Relaxed structures: Pa-3 ZnSe2(100) on Fm-3m LiH(100)

1 cell of ZnSe2(100) on 5 of LiH(100), with [001] along [01-3]; the film is strained by +0.5% and +0.5% in the plane and −0.2% along its normal. The learned potential PET-MAD placed the film on the substrate, for up to three pairs of terminations. DFT then relaxed up to 6 Å on each side of the interface, with the rest of the substrate held and the rest of the film rigid, and the same atoms of each slab alone.

The interface (45 H, 45 Li, 32 Se and 16 Zn atoms), relaxed in r2SCAN+rVV10:
138
Lattice="2.822 5.6441 0 -5.6441 2.822 0 0 0 56" pbc="T T F"
H -1.411 1.412 7.058
Li -2.823 2.821 7.121
Li -0.001 2.821 7.121
H -4.233 4.234 7.058
H -1.411 4.234 7.058
H 1.411 4.234 7.058
Li -2.823 5.643 7.121
Li -0.001 5.643 7.121
Li 2.821 5.643 7.121
H -1.411 7.056 7.058
Li -1.413 1.412 9.041
H -5.643 2.823 9.044
H -2.821 2.823 9.044
H 0.001 2.823 9.044
Li -4.235 4.234 9.041
Li -1.413 4.234 9.041
Li 1.409 4.234 9.041
H -2.821 5.645 9.044
H 0.001 5.645 9.044
Li -1.413 7.056 9.041
Li 0 0 11.023
H -1.411 1.411 11.023
Li -2.822 2.822 11.023
Li 0 2.822 11.023
H -4.233 4.233 11.023
H -1.411 4.233 11.023
H 1.411 4.233 11.023
Li -2.822 5.644 11.023
Li 0 5.644 11.023
H -1.411 7.055 11.023
H 0 0 13.018
Li -1.411 1.411 13.018
H -2.822 2.822 13.018
H 0 2.822 13.018
Li -4.233 4.233 13.018
Li -1.411 4.233 13.018
Li 1.411 4.233 13.018
H -2.822 5.644 13.018
H 0 5.644 13.018
Li -1.411 7.055 13.018
Li 0 0 15.014
H -1.411 1.411 15.014
Li -2.822 2.822 15.014
Li 0 2.822 15.014
H -4.233 4.233 15.014
H -1.411 4.233 15.014
H 1.411 4.233 15.014
Li -2.822 5.644 15.014
Li 0 5.644 15.014
H -1.411 7.055 15.014
H 0 0 17.009
Li -1.411 1.411 17.009
H -2.822 2.822 17.009
H 0 2.822 17.009
Li -4.233 4.233 17.009
Li -1.411 4.233 17.009
Li 1.411 4.233 17.009
H -2.822 5.644 17.009
H 0 5.644 17.009
Li -1.411 7.055 17.009
H -1.415 1.41 18.989
Li -2.824 2.821 18.998
Li -0.004 2.822 18.999
H -4.236 4.232 18.988
H -1.414 4.231 18.991
H 1.407 4.231 18.99
Li -2.825 5.641 19
Li -0.004 5.64 18.999
Li 2.818 5.643 18.998
H -1.414 7.053 18.987
Li -1.421 1.409 20.983
H -2.818 2.82 20.971
H -0.01 2.822 20.981
Li -4.237 4.234 20.98
Li -1.412 4.226 20.996
Li 1.395 4.233 20.99
H -2.828 5.633 20.971
H -0.009 5.636 20.978
H 2.808 5.648 20.96
Li -1.417 7.042 20.976
Li -2.857 2.809 22.931
H -4.226 4.204 22.931
Li -2.838 5.647 22.939
H -1.458 7.065 22.89
Li -2.817 8.454 22.891
H -1.414 1.405 22.986
Li 0.014 2.792 22.984
H -1.435 4.223 23.042
H 1.419 4.25 22.96
Li -0.028 5.654 22.994
Se 0.135 6.57 25.582
Se 0.318 2.98 25.651
Zn -2.016 3.302 26.572
Zn 1.794 4.92 26.582
Se -4.736 3.852 26.896
Se -1.759 5.908 26.903
Se -1.946 2.376 28.865
Se 1.015 4.428 28.874
Zn 0.593 1.841 29.417
Zn -0.936 6.138 29.413
Se -2.584 4.244 30.171
Se -2.753 7.854 30.182
Se 0.238 2.814 31.932
Se 0.05 6.441 31.934
Zn -2.277 3.31 32.612
Zn 1.956 4.72 32.614
Se -4.788 3.803 33.297
Se -1.782 5.821 33.299
Se -1.965 2.392 35.063
Se 1.039 4.409 35.063
Zn 0.547 1.897 35.747
Zn -0.865 6.134 35.748
Se -2.583 4.226 36.428
Se -2.771 7.851 36.427
Se 0.238 2.814 38.196
Se 0.05 6.441 38.198
Zn -2.277 3.31 38.876
Zn 1.956 4.72 38.879
Se -4.788 3.803 39.561
Se -1.782 5.821 39.563
Se -1.965 2.392 41.327
Se 1.039 4.409 41.327
Zn 0.547 1.897 42.011
Zn -0.865 6.134 42.012
Se -2.583 4.226 42.692
Se -2.771 7.851 42.691
Se 0.24 2.825 44.436
Se 0.065 6.439 44.436
Zn -2.223 3.249 45.21
Zn 1.886 4.722 45.215
Se -4.775 3.776 45.731
Se -1.808 5.819 45.733
Se -1.92 2.45 47.715
Se 1.058 4.48 47.716
Zn 0.782 1.837 48.04
Zn -1.034 6.283 48.035
Se -2.527 4.363 49
Se -2.689 7.963 48.999

The strained slab of Pa-3 ZnSe2(100) alone (32 Se and 16 Zn atoms), relaxed in r2SCAN+rVV10:
48
Lattice="2.822 5.6441 0 -5.6441 2.822 0 0 0 38.4" pbc="T T F"
Se 0.31 2.942 7.475
Se 0.086 6.581 7.475
Zn -2.003 3.25 8.467
Zn 1.722 4.917 8.468
Se -4.774 3.854 8.793
Se -1.78 5.884 8.791
Se -1.96 2.373 10.77
Se 0.992 4.426 10.771
Zn 0.579 1.84 11.292
Zn -0.958 6.137 11.29
Se -2.607 4.245 12.063
Se -2.767 7.852 12.066
Se 0.221 2.818 13.819
Se 0.034 6.445 13.821
Zn -2.293 3.313 14.499
Zn 1.939 4.724 14.502
Se -4.805 3.806 15.184
Se -1.799 5.824 15.186
Se -1.982 2.395 16.95
Se 1.022 4.412 16.95
Zn 0.531 1.9 17.634
Zn -0.881 6.137 17.635
Se -2.6 4.23 18.315
Se -2.788 7.854 18.314
Se 0.221 2.818 20.083
Se 0.034 6.445 20.085
Zn -2.293 3.313 20.764
Zn 1.939 4.724 20.766
Se -4.805 3.806 21.449
Se -1.799 5.824 21.45
Se -1.982 2.395 23.214
Se 1.022 4.412 23.214
Zn 0.531 1.9 23.898
Zn -0.881 6.137 23.899
Se -2.6 4.23 24.579
Se -2.788 7.854 24.578
Se 0.224 2.829 26.323
Se 0.048 6.442 26.323
Zn -2.24 3.253 27.097
Zn 1.869 4.726 27.102
Se -4.792 3.78 27.618
Se -1.824 5.823 27.62
Se -1.937 2.453 29.602
Se 1.041 4.483 29.603
Zn 0.765 1.84 29.927
Zn -1.051 6.287 29.922
Se -2.544 4.366 30.887
Se -2.706 7.966 30.886
